Relaxed crystal structures

Sr3PtTe4 (R-3m), relaxed in r2SCAN:
{"group": "R-3m", "cell": {"a": 4.465, "c": 45.71}, "sites": [["Sr", "3a", 0, 0, 0], ["Sr", "6c", 0, 0, 0.4232], ["Pt", "3b", 0, 0, 0.5], ["Te", "6c", 0, 0, 0.1951], ["Te", "6c", 0, 0, 0.2888]]}

Sr3PtTe4 (P-1), relaxed in r2SCAN:
{"group": "P-1", "cell": {"a": 8.87, "b": 9.872, "c": 4.823, "alpha": 49.78, "beta": 60.4, "gamma": 63}, "sites": [["Pt", "1a", 0, 0, 0], ["Sr", "1d", 0.5, 0, 0], ["Sr", "2i", 0.752, 0.5146, 0.0305], ["Te", "2i", 0.119, 0.2388, -0.0995], ["Te", "2i", 0.676, 0.2256, 0.0075]]}

Sr3PtTe4 (C2/m), relaxed in r2SCAN:
{"group": "C2/m", "cell": {"a": 6.717, "b": 20.043, "c": 41.057, "beta": 90.38}, "sites": [["Pt", "4i", 0.3346, 0, 0.0193], ["Pt", "8j", 0.3303, 0.1987, 0.0179], ["Pt", "8j", 0.3319, 0.4018, 0.0185], ["Te", "4i", -0.0024, 0, 0.0496], ["Te", "8j", -0.0103, 0.2004, 0.0485], ["Te", "8j", -0.0039, 0.3989, 0.0495], ["Sr", "4i", 0.2484, 0, 0.4592], ["Sr", "8j", 0.2484, 0.3333, 0.4591], ["Te", "4i", 0.7484, 0, 0.4591], ["Te", "8j", 0.7484, 0.3333, 0.4592], ["Sr", "4i", 0.745, 0, 0.3774], ["Sr", "8j", 0.7452, 0.3333, 0.3775], ["Te", "4i", 0.245, 0, 0.3774], ["Te", "8j", 0.2452, 0.3333, 0.3774], ["Sr", "4i", 0.2415, 0, 0.2958], ["Sr", "8j", 0.2421, 0.3334, 0.2957], ["Te", "4i", 0.7414, 0, 0.2957], ["Te", "8j", 0.7421, 0.3333, 0.2959], ["Sr", "4i", 0.7373, 0, 0.2139], ["Sr", "8j", 0.7392, 0.3334, 0.2142], ["Te", "4i", 0.2371, 0, 0.214], ["Te", "8j", 0.2392, 0.3334, 0.2139], ["Sr", "4i", 0.2326, 0, 0.1329], ["Sr", "8j", 0.238, 0.3333, 0.1327], ["Te", "4i", 0.7305, 0, 0.1323], ["Te", "8j", 0.7384, 0.3337, 0.1331]]}

Sr3PtTe4 (P21/m), relaxed in r2SCAN:
{"group": "P2_1/m", "cell": {"a": 4.753, "b": 4.797, "c": 25.135, "beta": 95.57}, "sites": [["Pt", "2e", 0.1516, 0.25, -0.0097], ["Te", "2e", 0.6726, 0.25, 0.0342], ["Sr", "2e", 0.5793, 0.25, 0.1693], ["Te", "2e", 0.9209, 0.25, 0.8377], ["Te", "2e", 0.6472, 0.25, 0.3004], ["Sr", "2e", 0.8542, 0.25, 0.702], ["Sr", "2e", 0.716, 0.25, 0.4337], ["Te", "2e", 0.7846, 0.25, 0.5674]]}

Sr3PtTe4 (P21/m), relaxed in r2SCAN:
{"group": "P2_1/m", "cell": {"a": 4.692, "b": 4.75, "c": 122.724, "beta": 91.44}, "sites": [["Pt", "2e", 0.144, 0.25, -0.0034], ["Pt", "2e", -0.147, 0.25, 0.0304], ["Pt", "2e", -0.4666, 0.25, 0.0643], ["Pt", "2e", 0.433, 0.25, -0.0371], ["Pt", "2e", 0.7692, 0.25, -0.07], ["Te", "2e", 0.6431, 0.25, 0.0094], ["Te", "2e", 0.346, 0.25, 0.0429], ["Te", "2e", 0.0292, 0.25, 0.0761], ["Te", "2e", 0.9387, 0.25, -0.0244], ["Te", "2e", 0.2668, 0.25, -0.0589], ["Sr", "2e", -0.0113, 0.25, 0.1041], ["Te", "2e", 0.0038, 0.25, 0.1309], ["Sr", "2e", 0.0212, 0.25, 0.1581], ["Te", "2e", 0.0388, 0.25, 0.1854], ["Sr", "2e", 0.0567, 0.25, 0.2127], ["Te", "2e", 0.0746, 0.25, 0.2401], ["Sr", "2e", 0.0927, 0.25, 0.2674], ["Te", "2e", 0.111, 0.25, 0.2948], ["Sr", "2e", 0.1294, 0.25, 0.3222], ["Te", "2e", 0.1479, 0.25, 0.3495], ["Sr", "2e", 0.1664, 0.25, 0.3769], ["Te", "2e", 0.1849, 0.25, 0.4042], ["Sr", "2e", 0.2035, 0.25, 0.4316], ["Te", "2e", 0.2221, 0.25, 0.459], ["Sr", "2e", 0.2407, 0.25, 0.4863], ["Te", "2e", 0.2593, 0.25, 0.5137], ["Sr", "2e", 0.2779, 0.25, 0.541], ["Te", "2e", 0.2965, 0.25, 0.5684], ["Sr", "2e", 0.3151, 0.25, 0.5958], ["Te", "2e", 0.3336, 0.25, 0.6231], ["Sr", "2e", 0.3521, 0.25, 0.6505], ["Te", "2e", 0.3706, 0.25, 0.6778], ["Sr", "2e", 0.389, 0.25, 0.7052], ["Te", "2e", 0.4073, 0.25, 0.7326], ["Sr", "2e", 0.4254, 0.25, 0.7599], ["Te", "2e", 0.4434, 0.25, 0.7873], ["Sr", "2e", 0.4612, 0.25, 0.8147], ["Te", "2e", 0.4789, 0.25, 0.8421], ["Sr", "2e", 0.4965, 0.25, 0.8697], ["Te", "2e", 0.5116, 0.25, 0.8975]]}

Sr3PtTe4 (Pmma), relaxed in r2SCAN:
{"group": "Pmma", "cell": {"a": 9.543, "b": 12.219, "c": 4.799}, "sites": [["Pt", "2a", 0, 0, 0], ["Te", "2e", 0.25, 0, 0.2388], ["Te", "4g", 0, 0.2214, 0], ["Sr", "4k", 0.25, 0.229, 0.5255], ["Sr", "2b", 0, 0.5, 0], ["Te", "2f", 0.25, 0.5, 0.5016]]}

Sr3PtTe4 (C2/m), relaxed in r2SCAN:
{"group": "C2/m", "cell": {"a": 6.718, "b": 20.051, "c": 41.573, "beta": 99.11}, "sites": [["Pt", "4i", 0.3471, 0, 0.0181], ["Pt", "8j", 0.3509, 0.2009, 0.0189], ["Pt", "8j", 0.3473, 0.3985, 0.0181], ["Te", "4i", 0.0346, 0, 0.0485], ["Te", "8j", 0.0436, 0.1993, 0.0494], ["Te", "8j", 0.039, 0.4008, 0.0491], ["Sr", "4i", 0.2101, 0, 0.4591], ["Sr", "8j", 0.21, 0.3333, 0.4591], ["Te", "4i", 0.7101, 0, 0.4592], ["Te", "8j", 0.7101, 0.3333, 0.4591], ["Sr", "4i", 0.6304, 0, 0.3775], ["Sr", "8j", 0.6301, 0.3333, 0.3774], ["Te", "4i", 0.1304, 0, 0.3775], ["Te", "8j", 0.1301, 0.3333, 0.3774], ["Sr", "4i", 0.0508, 0, 0.2958], ["Sr", "8j", 0.05, 0.3333, 0.2957], ["Te", "4i", 0.5509, 0, 0.2959], ["Te", "8j", 0.5501, 0.3333, 0.2957], ["Sr", "4i", 0.4717, 0, 0.2143], ["Sr", "8j", 0.4696, 0.3332, 0.214], ["Te", "4i", -0.0283, 0, 0.2141], ["Te", "8j", -0.0307, 0.3333, 0.2138], ["Sr", "4i", -0.1049, 0, 0.1331], ["Sr", "8j", -0.1107, 0.3339, 0.1325], ["Te", "4i", 0.3959, 0, 0.1335], ["Te", "8j", 0.3873, 0.3329, 0.1325]]}

Sr3PtTe4 (C2/m), relaxed in r2SCAN+rVV10:
{"group": "C2/m", "cell": {"a": 6.681, "b": 19.946, "c": 40.567, "beta": 90}, "sites": [["Pt", "4i", 0.3345, 0, 0.0198], ["Pt", "8j", 0.3289, 0.1988, 0.0181], ["Pt", "8j", 0.33, 0.4019, 0.0184], ["Te", "4i", -0.005, 0, 0.05], ["Te", "8j", -0.0131, 0.2003, 0.0491], ["Te", "8j", -0.0056, 0.3985, 0.0504], ["Sr", "4i", 0.25, 0, 0.4589], ["Sr", "8j", 0.25, 0.3333, 0.4589], ["Te", "4i", 0.75, 0, 0.4589], ["Te", "8j", 0.75, 0.3333, 0.459], ["Sr", "4i", 0.7499, 0, 0.3767], ["Sr", "8j", 0.7501, 0.3333, 0.3768], ["Te", "4i", 0.2499, 0, 0.3767], ["Te", "8j", 0.2501, 0.3334, 0.3767], ["Sr", "4i", 0.2497, 0, 0.2944], ["Sr", "8j", 0.2503, 0.3334, 0.2945], ["Te", "4i", 0.7496, 0, 0.2945], ["Te", "8j", 0.7503, 0.3333, 0.2948], ["Sr", "4i", 0.7489, 0, 0.2124], ["Sr", "8j", 0.7504, 0.3334, 0.2128], ["Te", "4i", 0.2486, 0, 0.212], ["Te", "8j", 0.2505, 0.3334, 0.2122], ["Sr", "4i", 0.2483, 0, 0.1299], ["Sr", "8j", 0.252, 0.3329, 0.1303], ["Te", "4i", 0.7446, 0, 0.1301], ["Te", "8j", 0.7521, 0.3337, 0.1315]]}

Sr3PtTe4 (P4/nmm), relaxed in r2SCAN:
{"group": "P4/nmm", "origin": 2, "cell": {"a": 4.771, "c": 24.336}, "sites": [["Sr", "2c", 0.25, 0.25, 0.1505], ["Sr", "2c", 0.25, 0.25, 0.4301], ["Sr", "2c", 0.25, 0.25, 0.7041], ["Pt", "2c", 0.25, 0.25, 0.9515], ["Te", "2a", 0.75, 0.25, 0], ["Te", "2c", 0.25, 0.25, 0.2917], ["Te", "2c", 0.25, 0.25, 0.5678], ["Te", "2c", 0.25, 0.25, 0.8384]]}

Sr3PtTe4 (Pmn21), relaxed in r2SCAN:
{"group": "Pmn2_1", "cell": {"a": 4.763, "b": 72.797, "c": 4.673}, "sites": [["Sr", "2a", 0, 0.0231, 0.002], ["Sr", "2a", 0, 0.1153, 0.002], ["Sr", "2a", 0, 0.2076, 0.002], ["Sr", "2a", 0, 0.3001, 0.0019], ["Sr", "2a", 0, 0.3948, 0.0325], ["Sr", "2a", 0, 0.6548, 1.0002], ["Sr", "2a", 0, 0.7464, 0.0019], ["Sr", "2a", 0, 0.8386, 0.002], ["Sr", "2a", 0, 0.9308, 0.002], ["Pt", "2a", 0, 0.4642, 0.8234], ["Pt", "2a", 0, 0.52, 0.011], ["Pt", "2a", 0, 0.5747, 0.8426], ["Te", "2a", 0, 0.0692, 0.002], ["Te", "2a", 0, 0.1615, 0.002], ["Te", "2a", 0, 0.2538, 0.0019], ["Te", "2a", 0, 0.3465, 1.0017], ["Te", "2a", 0, 0.4313, 0.5573], ["Te", "2a", 0, 0.4875, 0.2748], ["Te", "2a", 0, 0.5438, 0.5737], ["Te", "2a", 0, 0.6096, 0.0329], ["Te", "2a", 0, 0.7004, 0.0018], ["Te", "2a", 0, 0.7925, 0.002], ["Te", "2a", 0, 0.8847, 0.002], ["Te", "2a", 0, 0.9769, 0.002]]}
